Relaxed surfaces of Ni2PO5 (Pnma)

Miller indices refer to the conventional cell with roughly a = 7.2 Å, b = 6.2 Å, c = 7.3 Å. A slab's termination, or an adsorbate's site, needn't be the most stable one. Unless it was free, the lattice is the bulk crystal's, which may come from another functional.

A (001) slab with H2O added as an adsorbate (2 H, 16 Ni, 41 O and 8 P atoms, net moment 10.1 μB), relaxed in r2SCAN with the first 32 atoms held:
67
Lattice="6.2451 0 0 0.0833 7.0396 0 0 0 29.113" pbc="T T F"
O 6.018 4.442 5.721
O 3.474 4.495 5.759
Ni 1.622 4.635 6.192
P 4.762 4.42 6.605
O 1.595 6.329 6.795
O 4.798 5.788 7.448
O 4.74 3.224 7.533
Ni 0.064 0 7.767
Ni 3.147 7.026 7.76
O 1.568 3.793 7.89
O 1.541 1.288 7.995
O 4.713 0.761 8.71
P 1.583 2.615 8.799
Ni 4.722 2.554 9.361
O 0.426 6.094 9.468
O 2.864 6.071 9.48
O 2.824 2.579 9.708
O 0.37 2.589 9.763
Ni 4.772 6.048 9.768
O 4.771 4.229 10.404
P 1.641 6.175 10.428
O 1.566 0.371 11.266
O 1.604 4.88 11.288
Ni 3.16 3.507 11.458
Ni 6.27 3.508 11.457
O 4.715 2.145 11.629
O 4.775 6.657 11.617
P 4.674 0.839 12.477
O 1.535 2.791 12.488
Ni 1.537 0.988 13.115
O 3.488 4.439 13.206
O 5.923 4.428 13.159
O 3.446 0.925 13.406
O 5.881 0.907 13.454
Ni 1.578 4.506 13.504
P 4.717 4.358 14.137
O 1.578 6.313 14.128
O 4.74 3.14 15.001
O 4.758 5.666 14.983
Ni 3.128 0.001 15.147
Ni 6.319 7.027 15.153
O 1.539 1.365 15.327
O 1.591 3.89 15.36
O 4.755 0.713 16.195
P 1.59 2.654 16.195
Ni 4.741 2.499 16.845
O 0.428 6.087 16.831
O 2.887 6.151 16.889
O 2.827 2.528 17.117
O 0.395 2.576 17.189
Ni 4.779 6.046 17.241
P 1.646 6.135 17.792
O 4.757 4.215 17.881
O 1.654 4.808 18.577
O 1.478 0.267 18.708
Ni 3.091 3.465 18.835
Ni 0.068 3.527 18.874
O 4.659 2.139 19.095
O 4.771 6.625 19.159
O 1.542 2.823 19.818
P 4.66 0.86 20.027
H 5.338 5.419 20.012
Ni 1.534 1.111 20.398
O 5.654 4.542 20.411
O 3.379 0.904 20.873
O 5.919 0.903 20.904
H 0.119 4.737 21.032

A (001) slab with H2O added as an adsorbate (2 H, 16 Ni, 41 O and 8 P atoms, net moment 7.8 μB), relaxed in r2SCAN with the first 32 atoms held:
67
Lattice="6.2451 0 0 0.0833 7.0396 0 0 0 29.113" pbc="T T F"
O 6.018 4.442 5.721
O 3.474 4.495 5.759
Ni 1.622 4.635 6.192
P 4.762 4.42 6.605
O 1.595 6.329 6.795
O 4.798 5.788 7.448
O 4.74 3.224 7.533
Ni 0.064 0 7.767
Ni 3.147 7.026 7.76
O 1.568 3.793 7.89
O 1.541 1.288 7.995
O 4.713 0.761 8.71
P 1.583 2.615 8.799
Ni 4.722 2.554 9.361
O 0.426 6.094 9.468
O 2.864 6.071 9.48
O 2.824 2.579 9.708
O 0.37 2.589 9.763
Ni 4.772 6.048 9.768
O 4.771 4.229 10.404
P 1.641 6.175 10.428
O 1.566 0.371 11.266
O 1.604 4.88 11.288
Ni 3.16 3.507 11.458
Ni 6.27 3.508 11.457
O 4.715 2.145 11.629
O 4.775 6.657 11.617
P 4.674 0.839 12.477
O 1.535 2.791 12.488
Ni 1.537 0.988 13.115
O 3.488 4.439 13.206
O 5.923 4.428 13.159
O 3.447 0.917 13.405
O 5.882 0.911 13.453
Ni 1.578 4.506 13.505
P 4.715 4.36 14.137
O 1.573 6.311 14.128
O 4.729 3.138 14.996
O 4.756 5.666 14.983
Ni 6.224 0.001 15.151
Ni 3.201 7.028 15.154
O 1.579 1.366 15.306
O 1.608 3.892 15.36
O 4.712 0.717 16.199
P 1.605 2.649 16.188
Ni 4.714 2.513 16.841
O 0.402 6.146 16.84
O 2.863 6.099 16.896
O 0.374 2.529 17.124
O 2.812 2.548 17.158
Ni 4.761 6.053 17.249
P 1.618 6.121 17.801
O 4.756 4.227 17.868
O 1.545 4.773 18.548
O 1.546 0.237 18.74
Ni 0.102 3.472 18.816
Ni 3.13 3.532 18.908
O 4.793 2.183 19.151
O 4.777 6.656 19.16
O 1.556 2.79 19.816
P 4.747 0.868 20.05
H 4.157 5.425 20.123
Ni 1.602 1.11 20.415
O 3.655 4.647 20.494
O 6.004 0.87 20.928
O 3.469 0.952 20.898
H 4.183 4.236 21.185

A (001) slab (16 Ni, 40 O and 8 P atoms, net moment 11 μB), relaxed in r2SCAN with the first 32 atoms held:
64
Lattice="6.2451 0 0 0.0833 7.0396 0 0 0 29.113" pbc="T T F"
O 6.018 4.442 5.721
O 3.474 4.495 5.759
Ni 1.622 4.635 6.192
P 4.762 4.42 6.605
O 1.595 6.329 6.795
O 4.798 5.788 7.448
O 4.74 3.224 7.533
Ni 0.064 0 7.767
Ni 3.147 7.026 7.76
O 1.568 3.793 7.89
O 1.541 1.288 7.995
O 4.713 0.761 8.71
P 1.583 2.615 8.799
Ni 4.722 2.554 9.361
O 0.426 6.094 9.468
O 2.864 6.071 9.48
O 2.824 2.579 9.708
O 0.37 2.589 9.763
Ni 4.772 6.048 9.768
O 4.771 4.229 10.404
P 1.641 6.175 10.428
O 1.566 0.371 11.266
O 1.604 4.88 11.288
Ni 3.16 3.507 11.458
Ni 6.27 3.508 11.457
O 4.715 2.145 11.629
O 4.775 6.657 11.617
P 4.674 0.839 12.477
O 1.535 2.791 12.488
Ni 1.537 0.988 13.115
O 3.488 4.439 13.206
O 5.923 4.428 13.159
O 3.446 0.922 13.406
O 5.881 0.908 13.455
Ni 1.579 4.509 13.497
P 4.716 4.359 14.137
O 1.578 6.313 14.123
O 4.733 3.139 14.999
O 4.756 5.667 14.981
Ni 3.205 7.034 15.152
Ni 6.314 7.024 15.16
O 1.557 1.36 15.329
O 1.612 3.889 15.343
O 4.738 0.708 16.216
P 1.591 2.658 16.186
O 0.412 6.081 16.847
Ni 4.72 2.532 16.851
O 2.868 6.121 16.894
O 0.374 2.589 17.142
O 2.811 2.555 17.139
Ni 4.758 6.067 17.247
P 1.629 6.145 17.809
O 4.728 4.283 17.913
O 1.624 4.833 18.63
O 1.494 0.307 18.687
Ni 0.107 3.508 18.857
Ni 3.105 3.523 18.855
O 4.789 6.728 19.072
O 4.695 2.256 19.181
O 1.599 2.82 19.839
P 4.701 0.877 20.012
Ni 1.58 1.114 20.401
O 3.417 0.892 20.864
O 5.964 0.921 20.882

A (001) slab with NH3 added as an adsorbate (3 H, 1 N, 16 Ni, 40 O and 8 P atoms, net moment 10.9 μB), relaxed in r2SCAN with the first 32 atoms held:
68
Lattice="6.2451 0 0 0.0833 7.0396 0 0 0 29.113" pbc="T T F"
O 6.018 4.442 5.721
O 3.474 4.495 5.759
Ni 1.622 4.635 6.192
P 4.762 4.42 6.605
O 1.595 6.329 6.795
O 4.798 5.788 7.448
O 4.74 3.224 7.533
Ni 0.064 0 7.767
Ni 3.147 7.026 7.76
O 1.568 3.793 7.89
O 1.541 1.288 7.995
O 4.713 0.761 8.71
P 1.583 2.615 8.799
Ni 4.722 2.554 9.361
O 0.426 6.094 9.468
O 2.864 6.071 9.48
O 2.824 2.579 9.708
O 0.37 2.589 9.763
Ni 4.772 6.048 9.768
O 4.771 4.229 10.404
P 1.641 6.175 10.428
O 1.566 0.371 11.266
O 1.604 4.88 11.288
Ni 3.16 3.507 11.458
Ni 6.27 3.508 11.457
O 4.715 2.145 11.629
O 4.775 6.657 11.617
P 4.674 0.839 12.477
O 1.535 2.791 12.488
Ni 1.537 0.988 13.115
O 3.488 4.439 13.206
O 5.923 4.428 13.159
O 3.446 0.919 13.405
O 5.882 0.913 13.456
Ni 1.579 4.509 13.5
P 4.715 4.356 14.137
O 1.572 6.316 14.125
O 4.727 3.137 15.001
O 4.754 5.662 14.983
Ni 3.203 7.026 15.149
Ni 6.304 7.035 15.152
O 1.592 1.365 15.339
O 1.634 3.892 15.351
O 4.712 0.706 16.204
P 1.604 2.662 16.193
Ni 4.71 2.505 16.85
O 0.393 6.119 16.827
O 2.854 6.078 16.882
O 0.369 2.57 17.115
O 2.802 2.58 17.189
Ni 4.743 6.048 17.247
P 1.609 6.143 17.785
O 4.721 4.231 17.907
O 1.535 4.838 18.604
O 1.547 0.301 18.671
Ni 0.125 3.478 18.817
Ni 3.126 3.526 18.887
O 4.818 2.16 19.111
O 4.824 6.644 19.139
O 1.604 2.825 19.813
P 4.784 0.856 20.015
H 4.129 5.31 20.219
Ni 1.645 1.101 20.384
N 3.614 4.462 20.502
O 3.506 0.935 20.875
O 6.035 0.885 20.904
H 2.757 4.715 20.981
H 4.168 3.876 21.117
